Relaxed crystal structures

BaGa2TiO6 (P-31m), relaxed in r2SCAN:
{"group": "P-31m", "cell": {"a": 5.082, "c": 6.452}, "sites": [["Ba", "1a", 0, 0, 0], ["Ga", "2d", "1/3", "2/3", 0.5], ["Ti", "1b", 0, 0, 0.5], ["O", "6k", 0.3281, 0, 0.3378]]}

BaGa2TiO6 (C2/c), relaxed in r2SCAN:
{"group": "C2/c", "cell": {"a": 10.381, "b": 9.274, "c": 5.736, "beta": 105.45}, "sites": [["Ti", "4e", 0, 0.9032, 0.25], ["Ba", "4e", 0, 0.3202, 0.25], ["Ga", "8f", 0.2795, 0.0945, 0.1811], ["O", "8f", 0.0958, 0.0727, 0.1072], ["O", "8f", 0.3674, 0.2723, 0.2647], ["O", "8f", 0.3502, 0.0101, 0.9576]]}

BaGa2TiO6 (P3m1), relaxed in r2SCAN:
{"group": "P3m1", "cell": {"a": 5.754, "c": 33.163}, "sites": [["Ga", "3d", 0.4976, 0.5024, 0], ["O", "1b", "1/3", "2/3", 0.0282], ["O", "3d", 0.8325, 0.1675, 0.0315], ["Ti", "1a", 0, 0, 0.059], ["Ba", "1c", "2/3", "1/3", 0.1017], ["O", "3d", 0.1516, 0.8484, 0.1019], ["Ga", "1b", "1/3", "2/3", 0.113], ["Ti", "1a", 0, 0, 0.1484], ["O", "1b", "1/3", "2/3", 0.1713], ["O", "3d", 0.8304, 0.1696, 0.1711], ["Ga", "3d", 0.4962, 0.5038, 0.2058], ["O", "1c", "2/3", "1/3", 0.2331], ["O", "3d", 0.1705, 0.8295, 0.2385], ["Ti", "1a", 0, 0, 0.273], ["Ga", "1c", "2/3", "1/3", 0.2886], ["Ba", "1b", "1/3", "2/3", 0.3094], ["O", "3d", 0.8393, 0.1607, 0.3061], ["O", "3d", 0.1605, 0.8395, 0.3989], ["Ba", "1c", "2/3", "1/3", 0.393], ["Ga", "1b", "1/3", "2/3", 0.4156], ["Ti", "1a", 0, 0, 0.4314], ["O", "1b", "1/3", "2/3", 0.4715], ["O", "3d", 0.8297, 0.1703, 0.4664], ["Ga", "3d", 0.5033, 0.4967, 0.4982], ["O", "1c", "2/3", "1/3", 0.5321], ["O", "3d", 0.1688, 0.8312, 0.5343], ["Ti", "1a", 0, 0, 0.5578], ["Ga", "1c", "2/3", "1/3", 0.5879], ["Ba", "1b", "1/3", "2/3", 0.6042], ["O", "3d", 0.8444, 0.1556, 0.6048], ["Ga", "1a", 0, 0, 0.6471], ["O", "3d", 0.1674, 0.8326, 0.6778], ["Ba", "1c", "2/3", "1/3", 0.6882], ["Ti", "1b", "1/3", "2/3", 0.7075], ["Ba", "1a", 0, 0, 0.749], ["O", "3d", 0.4824, 0.5176, 0.7493], ["Ti", "1b", "1/3", "2/3", 0.79], ["Ba", "1c", "2/3", "1/3", 0.8103], ["O", "3d", 0.1675, 0.8325, 0.8208], ["Ga", "1a", 0, 0, 0.8504], ["O", "3d", 0.8438, 0.1562, 0.894], ["Ba", "1b", "1/3", "2/3", 0.8929], ["Ga", "1c", "2/3", "1/3", 0.9118], ["Ti", "1a", 0, 0, 0.9393], ["O", "1c", "2/3", "1/3", 0.9681], ["O", "3d", 0.168, 0.832, 0.9638]]}

BaGa2TiO6 (C2/m), relaxed in r2SCAN:
{"group": "C2/m", "cell": {"a": 9.962, "b": 5.747, "c": 33.613, "beta": 101.26}, "sites": [["Ti", "2a", 0, 1, 0], ["Ga", "4e", 0.25, 0.25, 0], ["O", "4i", 0.6937, 0, 0.033], ["O", "4i", 0.1883, 0, 0.0315], ["O", "8j", 0.9412, 0.2417, 0.0336], ["Ti", "4i", 0.0495, 0.5, 0.0657], ["Ga", "4i", 0.7303, 0.5, 0.0889], ["O", "4i", 0.9154, 0.5, 0.102], ["O", "8j", 0.1496, 0.2656, 0.1019], ["Ba", "4i", 0.41, 0.5, 0.1094], ["Ba", "4i", 0.6195, 0, 0.1758], ["O", "4i", 0.1148, 0, 0.1836], ["O", "8j", 0.8798, 0.235, 0.1836], ["Ga", "4i", 0.3003, 0, 0.1972], ["Ti", "4i", -0.0182, 0, 0.2198], ["O", "4i", 0.834, 0, 0.2522], ["O", "8j", 0.0879, 0.2539, 0.2522], ["O", "4i", 0.3385, 0, 0.2551], ["Ga", "4i", 0.5256, 0, 0.2836], ["Ga", "8j", 0.7731, 0.2476, 0.2836], ["O", "4i", 0.7125, 0, 0.3169], ["O", "4i", 0.2169, 0, 0.3199], ["O", "8j", -0.0366, 0.2535, 0.3199], ["Ti", "4i", 0.0637, 0, 0.3439], ["Ga", "4i", 0.7492, 0, 0.3725], ["Ba", "4i", 0.4294, 0, 0.393], ["O", "4i", 0.9383, 0, 0.3908], ["O", "8j", 0.1726, 0.2343, 0.3908], ["Ga", "4i", 0.1235, 0, 0.4344], ["O", "4i", 0.3123, 0, 0.4651], ["O", "8j", 0.0593, 0.253, 0.4651], ["Ba", "4i", 0.8122, 0, 0.468], ["Ti", "2d", 0, 0.5, 0.5]]}

BaGa2TiO6 (R3m), no spin, relaxed in r2SCAN:
{"group": "R3m", "cell": {"a": 5.756, "c": 98.265}, "sites": [["Ba", "3a", 0, 0, 0.3328], ["O", "9b", 0.8433, 0.1567, 0.0024], ["Ga", "3a", 0, 0, 0.6736], ["Ti", "3a", 0, 0, 0.0144], ["O", "9b", 0.1693, 0.8307, 0.0254], ["O", "3a", 0, 0, 0.693], ["Ga", "9b", 0.4978, 0.5022, 0.0358], ["O", "3a", 0, 0, 0.3806], ["O", "9b", 0.8309, 0.1691, 0.0481], ["Ti", "3a", 0, 0, 0.056], ["Ga", "3a", 0, 0, 0.3994], ["Ba", "3a", 0, 0, 0.7383], ["O", "9b", 0.1557, 0.8443, 0.0718], ["Ga", "3a", 0, 0, 0.0861], ["O", "9b", 0.8326, 0.1674, 0.0965], ["Ba", "3a", 0, 0, 0.4333], ["Ti", "3a", 0, 0, 0.7731], ["Ba", "3a", 0, 0, 0.1205], ["O", "9b", 0.5176, 0.4824, 0.1206], ["Ti", "3a", 0, 0, 0.801], ["Ba", "3a", 0, 0, 0.4745], ["O", "9b", 0.8325, 0.1675, 0.1447], ["Ga", "3a", 0, 0, 0.1547], ["O", "9b", 0.1562, 0.8438, 0.1694], ["Ba", "3a", 0, 0, 0.8357], ["Ga", "3a", 0, 0, 0.5087], ["Ti", "3a", 0, 0, 0.1847], ["O", "9b", 0.832, 0.168, 0.193], ["O", "3a", 0, 0, 0.5277], ["Ga", "9b", 0.5025, 0.4975, 0.2052], ["O", "3a", 0, 0, 0.8813], ["O", "9b", 0.1675, 0.8325, 0.2158], ["Ti", "3a", 0, 0, 0.225], ["Ba", "3a", 0, 0, 0.5728], ["O", "9b", 0.8484, 0.1516, 0.2396], ["Ga", "3a", 0, 0, 0.9101], ["Ti", "3a", 0, 0, 0.2552], ["O", "3a", 0, 0, 0.9297], ["O", "9b", 0.17, 0.83, 0.2629], ["Ga", "9b", 0.5026, 0.4974, 0.2746], ["O", "3a", 0, 0, 0.6177], ["O", "9b", 0.8303, 0.1697, 0.2854], ["Ti", "3a", 0, 0, 0.2961], ["Ga", "3a", 0, 0, 0.637], ["O", "9b", 0.1568, 0.8432, 0.3083], ["Ba", "3a", 0, 0, 0.9773]]}

BaGa2TiO6 (R-3m), relaxed in r2SCAN:
{"group": "R-3m", "cell": {"a": 5.733, "c": 97.775}, "sites": [["Ga", "9e", 0.5, 0, 0], ["O", "6c", 0, 0, 0.6777], ["O", "18h", 0.1698, 0.8302, 0.0112], ["Ti", "6c", 0, 0, 0.02], ["Ga", "6c", 0, 0, 0.6979], ["Ba", "6c", 0, 0, 0.3691], ["O", "18h", 0.8488, 0.1512, 0.0345], ["Ti", "6c", 0, 0, 0.0505], ["O", "18h", 0.1679, 0.8321, 0.0587], ["O", "6c", 0, 0, 0.7264], ["Ga", "18h", 0.5045, 0.4955, 0.0702], ["O", "6c", 0, 0, 0.4135], ["O", "18h", 0.8327, 0.1673, 0.0817], ["Ti", "6c", 0, 0, 0.0912], ["Ga", "6c", 0, 0, 0.4327], ["O", "18h", 0.1565, 0.8435, 0.1053], ["Ba", "6c", 0, 0, 0.7747], ["Ga", "6c", 0, 0, 0.1221], ["O", "18h", 0.8304, 0.1696, 0.1308], ["Ba", "6c", 0, 0, 0.4661], ["Ti", "6c", 0, 0, 0.8104], ["O", "18h", 0.5024, 0.4976, 0.1546], ["Ba", "6c", 0, 0, 0.1553], ["Ga", "3b", 0, 0, 0.5]]}

BaGa2TiO6 (R-3m), relaxed in r2SCAN:
{"group": "R-3m", "cell": {"a": 5.759, "c": 99.359}, "sites": [["Ga", "9e", 0.5, 0, 0], ["O", "6c", 0, 0, 0.3435], ["O", "18h", 0.8308, 0.1692, 0.0113], ["Ti", "6c", 0, 0, 0.0208], ["Ga", "6c", 0, 0, 0.3625], ["O", "18h", 0.1571, 0.8429, 0.0341], ["Ba", "6c", 0, 0, 0.7011], ["Ba", "6c", 0, 0, 0.0562], ["O", "18h", 0.5097, 0.4903, 0.0618], ["Ga", "6c", 0, 0, 0.3991], ["Ti", "6c", 0, 0, 0.7394], ["O", "18h", 0.8344, 0.1656, 0.0847], ["O", "6c", 0, 0, 0.4187], ["Ga", "18h", 0.1635, 0.8365, 0.0942], ["O", "6c", 0, 0, 0.1059], ["O", "18h", 0.4969, 0.5031, 0.1072], ["Ti", "6c", 0, 0, 0.7809], ["Ga", "6c", 0, 0, 0.124], ["O", "18h", 0.8249, 0.1751, 0.131], ["Ba", "6c", 0, 0, 0.4632], ["Ti", "6c", 0, 0, 0.8117], ["O", "18h", 0.5034, 0.4966, 0.155], ["Ba", "6c", 0, 0, 0.1554], ["Ga", "3b", 0, 0, 0.5]]}

BaGa2TiO6 (R3m), relaxed in r2SCAN:
{"group": "R3m", "cell": {"a": 5.732, "c": 97.316}, "sites": [["Ga", "9b", 0.5016, 0.4984, 0], ["O", "3a", 0, 0, 0.6785], ["O", "3a", 0, 0, 0.3227], ["O", "9b", 0.1702, 0.8298, 0.0119], ["O", "9b", 0.8269, 0.1731, 0.9893], ["Ti", "3a", 0, 0, 0.0198], ["Ga", "3a", 0, 0, 0.981], ["Ga", "3a", 0, 0, 0.6981], ["Ga", "3a", 0, 0, 0.3027], ["Ba", "3a", 0, 0, 0.3691], ["Ba", "3a", 0, 0, 0.6324], ["O", "9b", 0.8485, 0.1515, 0.0356], ["O", "9b", 0.1518, 0.8482, 0.9656], ["Ti", "3a", 0, 0, 0.0503], ["Ti", "3a", 0, 0, 0.9513], ["O", "9b", 0.1675, 0.8325, 0.0597], ["O", "9b", 0.8327, 0.1673, 0.9416], ["O", "3a", 0, 0, 0.7275], ["O", "3a", 0, 0, 0.2738], ["Ga", "9b", 0.5027, 0.4973, 0.0705], ["Ga", "9b", 0.4979, 0.5021, 0.931], ["O", "3a", 0, 0, 0.4146], ["O", "3a", 0, 0, 0.5866], ["O", "9b", 0.832, 0.168, 0.0829], ["O", "9b", 0.1683, 0.8317, 0.9184], ["Ti", "3a", 0, 0, 0.0913], ["Ti", "3a", 0, 0, 0.9102], ["Ga", "3a", 0, 0, 0.4336], ["Ga", "3a", 0, 0, 0.5677], ["O", "9b", 0.1567, 0.8433, 0.1067], ["O", "9b", 0.8431, 0.1569, 0.8944], ["Ba", "3a", 0, 0, 0.7742], ["Ba", "3a", 0, 0, 0.2275], ["Ga", "3a", 0, 0, 0.1219], ["Ga", "3a", 0, 0, 0.8797], ["O", "9b", 0.8305, 0.1695, 0.1318], ["O", "9b", 0.1696, 0.8304, 0.8694], ["Ba", "3a", 0, 0, 0.4664], ["Ba", "3a", 0, 0, 0.5351], ["Ti", "3a", 0, 0, 0.81], ["Ti", "3a", 0, 0, 0.1917], ["O", "9b", 0.4996, 0.5004, 0.1555], ["O", "9b", 0.5014, 0.4986, 0.8458], ["Ba", "3a", 0, 0, 0.156], ["Ba", "3a", 0, 0, 0.8454], ["Ti", "3a", 0, 0, 0.5008]]}

BaGa2TiO6 (P1), relaxed in r2SCAN:
{"group": "P1", "cell": {"a": 5.316, "b": 5.33, "c": 5.477, "alpha": 100.37, "beta": 104.92, "gamma": 96.43}, "sites": [["Ba", "1a", 0, 0, 0], ["Ti", "1a", 0.243, 0.524, 0.5999], ["Ga", "1a", 0.672, 0.2094, 0.4634], ["Ga", "1a", 0.5425, 0.6323, 0.1981], ["O", "1a", 0.4721, 0.7417, 0.8863], ["O", "1a", 0.9472, 0.4449, 0.7026], ["O", "1a", 0.7845, 0.8975, 0.4338], ["O", "1a", 0.6311, 0.3108, 0.1552], ["O", "1a", 0.2309, 0.6266, 0.296], ["O", "1a", 0.3561, 0.2195, 0.5398]]}

SrGa2TiO6 (C2/c), no spin, relaxed in r2SCAN:
{"group": "C2/c", "cell": {"a": 10.311, "b": 8.992, "c": 5.623, "beta": 105.15}, "sites": [["Ti", "4e", 0, 0.9025, 0.25], ["Sr", "4e", 0, 0.325, 0.25], ["Ga", "8f", 0.2816, 0.0954, 0.199], ["O", "8f", 0.0966, 0.0836, 0.1128], ["O", "8f", 0.3704, 0.2746, 0.2991], ["O", "8f", 0.3567, 0.0205, 0.9673]]}

SrGa2TiO6 (R3m), no spin, relaxed in r2SCAN:
{"group": "R3m", "cell": {"a": 5.698, "c": 96.697}, "sites": [["Sr", "3a", 0, 0, 0.3328], ["O", "9b", 0.8443, 0.1557, 0.0018], ["Ga", "3a", 0, 0, 0.673], ["Ti", "3a", 0, 0, 0.0141], ["O", "9b", 0.1696, 0.8304, 0.0252], ["O", "3a", 0, 0, 0.6928], ["Ga", "9b", 0.4981, 0.5019, 0.0359], ["O", "3a", 0, 0, 0.3808], ["O", "9b", 0.8286, 0.1714, 0.0486], ["Ti", "3a", 0, 0, 0.0564], ["Ga", "3a", 0, 0, 0.3999], ["Sr", "3a", 0, 0, 0.7381], ["O", "9b", 0.1554, 0.8446, 0.0723], ["Ga", "3a", 0, 0, 0.0864], ["O", "9b", 0.8335, 0.1665, 0.0969], ["Sr", "3a", 0, 0, 0.435], ["Ti", "3a", 0, 0, 0.7732], ["Sr", "3a", 0, 0, 0.1206], ["O", "9b", 0.513, 0.487, 0.1208], ["Ti", "3a", 0, 0, 0.8014], ["Sr", "3a", 0, 0, 0.4732], ["O", "9b", 0.8327, 0.1673, 0.1448], ["Ga", "3a", 0, 0, 0.1548], ["O", "9b", 0.1561, 0.8439, 0.1693], ["Sr", "3a", 0, 0, 0.8359], ["Ga", "3a", 0, 0, 0.5086], ["Ti", "3a", 0, 0, 0.1847], ["O", "9b", 0.8301, 0.1699, 0.1929], ["O", "3a", 0, 0, 0.5279], ["Ga", "9b", 0.5024, 0.4976, 0.2055], ["O", "3a", 0, 0, 0.882], ["O", "9b", 0.1693, 0.8307, 0.2165], ["Ti", "3a", 0, 0, 0.2257], ["Sr", "3a", 0, 0, 0.5736], ["O", "9b", 0.8484, 0.1516, 0.2402], ["Ga", "3a", 0, 0, 0.9108], ["Ti", "3a", 0, 0, 0.2559], ["O", "3a", 0, 0, 0.9306], ["O", "9b", 0.1723, 0.8277, 0.2635], ["Ga", "9b", 0.5023, 0.4977, 0.2757], ["O", "3a", 0, 0, 0.619], ["O", "9b", 0.8299, 0.1701, 0.2867], ["Ti", "3a", 0, 0, 0.2976], ["Ga", "3a", 0, 0, 0.6386], ["O", "9b", 0.1557, 0.8443, 0.3101], ["Sr", "3a", 0, 0, 0.9784]]}

BaGa2TiO6 (R3), relaxed in r2SCAN:
{"group": "R3", "cell": {"a": 5.19, "c": 53.388}, "sites": [["Ga", "3a", 0, 0, 0.3333], ["Ga", "3a", 0, 0, 0.6666], ["O", "9b", 0.3477, -0.0029, 0.0205], ["O", "9b", 0.6481, -0.0034, 0.9795], ["Ga", "3a", 0, 0, 0.0285], ["Ga", "3a", 0, 0, 0.9714], ["O", "3a", 0, 0, 0.0634], ["O", "3a", 0, 0, 0.937], ["Ba", "3a", 0, 0, 0.3979], ["Ti", "3a", 0, 0, 0.098], ["O", "9b", 0.3562, 0.0222, 0.1029], ["Ti", "3a", 0, 0, 0.7904], ["O", "9b", 0.975, 0.6434, 0.1444], ["Ti", "3a", 0, 0, 0.4816], ["O", "3a", 0, 0, 0.5162], ["Ba", "3a", 0, 0, 0.1832], ["Ga", "3a", 0, 0, 0.5509], ["O", "9b", 0.3258, 0.3258, 0.2266], ["Ga", "3a", 0, 0, 0.9026], ["Ba", "3a", 0, 0, 0.2687]]}

BaGa2TiO6 (P21/c), relaxed in r2SCAN:
{"group": "P2_1/c", "cell": {"a": 5.103, "b": 8.621, "c": 13.431, "beta": 111.99}, "sites": [["Ba", "4e", 0.1076, 0.2137, 0.3156], ["Ga", "4e", 0.1846, 0.6959, 0.9605], ["Ga", "4e", 0.4095, 0.0746, 0.6595], ["Ti", "4e", 0.3084, 0.0258, 0.0689], ["O", "4e", 0.0135, 0.5779, 0.5778], ["O", "4e", 0.1952, 0.2448, 0.1133], ["O", "4e", 0.2367, 0.5973, 0.0852], ["O", "4e", 0.2422, 0.5971, 0.8482], ["O", "4e", 0.4264, 0.0182, 0.7942], ["O", "4e", 0.4374, 0.6418, 0.4988]]}
